Relaxed crystal structures

Gd2RuO6 (P212121), relaxed in r2SCAN:
{"group": "P2_12_12_1", "cell": {"a": 5.278, "b": 9.06, "c": 9.972}, "sites": [["Gd", "4a", 0.0265, 0.1022, 0.4686], ["Gd", "4a", 0.0327, 0.2143, 0.8701], ["Ru", "4a", 0.0456, 0.4996, 0.3481], ["O", "4a", 0.0685, 0.848, 0.0281], ["O", "4a", 0.1648, 0.9444, 0.2965], ["O", "4a", 0.1855, 0.6384, 0.8203], ["O", "4a", 0.1944, 0.6355, 0.2342], ["O", "4a", 0.2227, 0.1102, 0.0734], ["O", "4a", 0.2563, 0.5941, 0.4909]]}

Gd2IrO6 (P212121), relaxed in r2SCAN:
{"group": "P2_12_12_1", "cell": {"a": 5.303, "b": 9.189, "c": 9.9}, "sites": [["Gd", "4a", 0.0232, 0.1022, 0.4652], ["Gd", "4a", 0.0379, 0.2183, 0.8689], ["Ir", "4a", 0.0447, 0.4962, 0.3534], ["O", "4a", 0.0703, 0.8477, 0.0232], ["O", "4a", 0.1597, 0.941, 0.2928], ["O", "4a", 0.1763, 0.6338, 0.8185], ["O", "4a", 0.1846, 0.6404, 0.2374], ["O", "4a", 0.2303, 0.1122, 0.0705], ["O", "4a", 0.2499, 0.589, 0.4956]]}

La2IrO6 (P212121), relaxed in r2SCAN:
{"group": "P2_12_12_1", "cell": {"a": 5.498, "b": 9.482, "c": 10.22}, "sites": [["La", "4a", 0.0303, 0.1031, 0.4575], ["La", "4a", 0.0284, 0.2205, 0.8626], ["Ir", "4a", 0.0439, 0.4966, 0.3626], ["O", "4a", 0.0563, 0.8535, 0.0133], ["O", "4a", 0.165, 0.9414, 0.2747], ["O", "4a", 0.1932, 0.6305, 0.8233], ["O", "4a", 0.1688, 0.6377, 0.2474], ["O", "4a", 0.2193, 0.1109, 0.0613], ["O", "4a", 0.2526, 0.5867, 0.496]]}

Ca2Fe2O5 (Pnma), relaxed in r2SCAN:
{"group": "Pnma", "cell": {"a": 5.424, "b": 14.681, "c": 5.574}, "sites": [["Ca", "8d", 0.4743, 0.1084, 0.0212], ["Fe", "4a", 0, 0, 0], ["Fe", "4c", 0.9464, 0.25, 0.936], ["O", "8d", 0.2691, 0.9827, 0.2312], ["O", "8d", 0.0276, 0.1405, 0.0751], ["O", "4c", 0.6013, 0.25, 0.8713]]}

SrCaFe2O5 (P212121), relaxed in r2SCAN:
{"group": "P2_12_12_1", "cell": {"a": 5.468, "b": 15.063, "c": 5.638}, "sites": [["Ca", "4a", 0.486, 0.1023, 0.2676], ["Sr", "4a", 0.4915, 0.3857, 0.2742], ["Fe", "4a", 0.001, 0.0016, 0.2426], ["Fe", "4a", 0.954, 0.2501, 0.1823], ["O", "4a", 0.2496, 0.988, 0.4918], ["O", "4a", 0.2534, 0.5104, 0.5048], ["O", "4a", 0.0357, 0.1387, 0.2913], ["O", "4a", 0.0032, 0.3577, 0.3307], ["O", "4a", 0.6158, 0.2385, 0.1136]]}

SrCaFeAlO5 (P212121), relaxed in r2SCAN:
{"group": "P2_12_12_1", "cell": {"a": 5.407, "b": 14.78, "c": 5.654}, "sites": [["Ca", "4a", 0.4903, 0.1051, 0.2717], ["Sr", "4a", 0.4918, 0.3827, 0.2792], ["Fe", "4a", 0.0019, 0.0045, 0.2409], ["Al", "4a", 0.9622, 0.2492, 0.1743], ["O", "4a", 0.2468, 0.9878, 0.4918], ["O", "4a", 0.2496, 0.5091, 0.5097], ["O", "4a", 0.0344, 0.143, 0.2918], ["O", "4a", 0.0025, 0.3478, 0.3389], ["O", "4a", 0.6443, 0.2388, 0.0876]]}

CaCdFeAlO5 (P212121), relaxed in r2SCAN:
{"group": "P2_12_12_1", "cell": {"a": 5.363, "b": 14.286, "c": 5.563}, "sites": [["Ca", "4a", 0.4795, 0.1073, 0.272], ["Cd", "4a", 0.4667, 0.3818, 0.2806], ["Fe", "4a", 0.0012, -0.001, 0.2457], ["Al", "4a", 0.9613, 0.2493, 0.1792], ["O", "4a", 0.2869, 0.9742, 0.4535], ["O", "4a", 0.2786, 0.5136, 0.4793], ["O", "4a", 0.0359, 0.1451, 0.3274], ["O", "4a", 0.0389, 0.3519, 0.3308], ["O", "4a", 0.6349, 0.2495, 0.0988]]}

CaPbFeAlO5 (P212121), relaxed in r2SCAN+U:
{"group": "P2_12_12_1", "cell": {"a": 5.516, "b": 14.545, "c": 5.749}, "sites": [["Ca", "4a", 0.4855, 0.1039, 0.2709], ["Pb", "4a", 0.5112, 0.3795, 0.3086], ["Fe", "4a", -0.0023, -0.0024, 0.2372], ["Al", "4a", 0.9662, 0.2492, 0.1639], ["O", "4a", 0.235, 0.9909, 0.5042], ["O", "4a", 0.2453, 0.5029, 0.5144], ["O", "4a", 0.052, 0.1444, 0.29], ["O", "4a", -0.0305, 0.351, 0.3324], ["O", "4a", 0.6595, 0.2302, 0.077]]}

SrCaCoAlO5 (P212121), relaxed in r2SCAN:
{"group": "P2_12_12_1", "cell": {"a": 5.33, "b": 14.999, "c": 5.622}, "sites": [["Ca", "4a", 0.4904, 0.1066, 0.273], ["Sr", "4a", 0.4943, 0.3827, 0.2805], ["Co", "4a", 0.0007, 0.0062, 0.2406], ["Al", "4a", 0.9634, 0.2481, 0.175], ["O", "4a", 0.26, 0.9927, 0.5055], ["O", "4a", 0.2633, 0.5112, 0.5254], ["O", "4a", 0.0369, 0.1426, 0.2881], ["O", "4a", 0.0107, 0.3443, 0.3421], ["O", "4a", 0.6397, 0.2395, 0.0929]]}

CaCdFeGaO5 (P212121), relaxed in r2SCAN+U:
{"group": "P2_12_12_1", "cell": {"a": 5.439, "b": 14.435, "c": 5.59}, "sites": [["Ca", "4a", 0.4726, 0.1065, 0.269], ["Cd", "4a", 0.4631, 0.3849, 0.2758], ["Fe", "4a", 0.0001, -0.0008, 0.2459], ["Ga", "4a", 0.9546, 0.2494, 0.1859], ["O", "4a", 0.2863, 0.9746, 0.4541], ["O", "4a", 0.2793, 0.5162, 0.4767], ["O", "4a", 0.0401, 0.1413, 0.3327], ["O", "4a", 0.043, 0.356, 0.3353], ["O", "4a", 0.6132, 0.2498, 0.1165]]}

CaPbFeGaO5 (P212121), relaxed in r2SCAN+U:
{"group": "P2_12_12_1", "cell": {"a": 5.55, "b": 14.887, "c": 5.739}, "sites": [["Ca", "4a", 0.4842, 0.1003, 0.2706], ["Pb", "4a", 0.514, 0.3812, 0.3044], ["Fe", "4a", -0.0034, -0.0032, 0.2402], ["Ga", "4a", 0.9662, 0.2498, 0.1683], ["O", "4a", 0.2387, 0.9915, 0.5031], ["O", "4a", 0.2495, 0.5035, 0.508], ["O", "4a", 0.0602, 0.1426, 0.2938], ["O", "4a", -0.0273, 0.3567, 0.3306], ["O", "4a", 0.6396, 0.2287, 0.1028]]}

SrCdFeGaO5 (P212121), relaxed in r2SCAN+U:
{"group": "P2_12_12_1", "cell": {"a": 5.481, "b": 14.875, "c": 5.638}, "sites": [["Cd", "4a", 0.4706, 0.11, 0.2716], ["Sr", "4a", 0.489, 0.3878, 0.2679], ["Fe", "4a", -0.0011, 0.0008, 0.2507], ["Ga", "4a", 0.9628, 0.251, 0.1825], ["O", "4a", 0.2676, 0.9908, 0.4851], ["O", "4a", 0.2797, 0.5215, 0.4636], ["O", "4a", 0.0533, 0.1432, 0.3048], ["O", "4a", 0.0167, 0.3579, 0.3337], ["O", "4a", 0.6269, 0.2385, 0.111]]}

CaCdFeGaO5 (P212121), relaxed in r2SCAN:
{"group": "P2_12_12_1", "cell": {"a": 5.415, "b": 14.489, "c": 5.575}, "sites": [["Ca", "4a", 0.4754, 0.1057, 0.2688], ["Cd", "4a", 0.4639, 0.3844, 0.2769], ["Fe", "4a", 0.0007, -0.0008, 0.2455], ["Ga", "4a", 0.9553, 0.2493, 0.1862], ["O", "4a", 0.2851, 0.9743, 0.4533], ["O", "4a", 0.2769, 0.515, 0.4804], ["O", "4a", 0.0407, 0.1412, 0.3312], ["O", "4a", 0.0434, 0.3558, 0.3353], ["O", "4a", 0.6122, 0.2494, 0.1179]]}

Gd2IrO6 (P2/c), relaxed in r2SCAN:
{"group": "P2/c", "cell": {"a": 7.713, "b": 5.456, "c": 11.447, "beta": 104.28}, "sites": [["Gd", "2e", 0, 0.7403, 0.25], ["Gd", "2f", 0.5, 0.6841, 0.25], ["Gd", "4g", 0.213, 0.1796, 0.0756], ["Ir", "4g", 0.2707, 0.256, 0.3807], ["O", "4g", 0.1638, 0.537, 0.4331], ["O", "4g", 0.501, 0.3663, 0.3824], ["O", "4g", 0.298, 0.9763, 0.276], ["O", "4g", 0.3624, 0.1576, 0.5432], ["O", "4g", 0.0573, 0.0581, 0.3929], ["O", "4g", 0.2039, 0.4463, 0.226]]}

Gd2IrO6 (P321), relaxed in r2SCAN:
{"group": "P321", "cell": {"a": 9.069, "c": 5.276}, "sites": [["Gd", "3e", 0.6164, 0, 0], ["Gd", "3f", 0.2819, 0, 0.5], ["Ir", "1a", 0, 0, 0], ["Ir", "2d", "1/3", "2/3", 0.4836], ["O", "6g", 0.077, 0.8775, 0.7916], ["O", "6g", 0.4489, 0.5833, 0.6939], ["O", "6g", 0.2329, 0.7662, 0.2688]]}
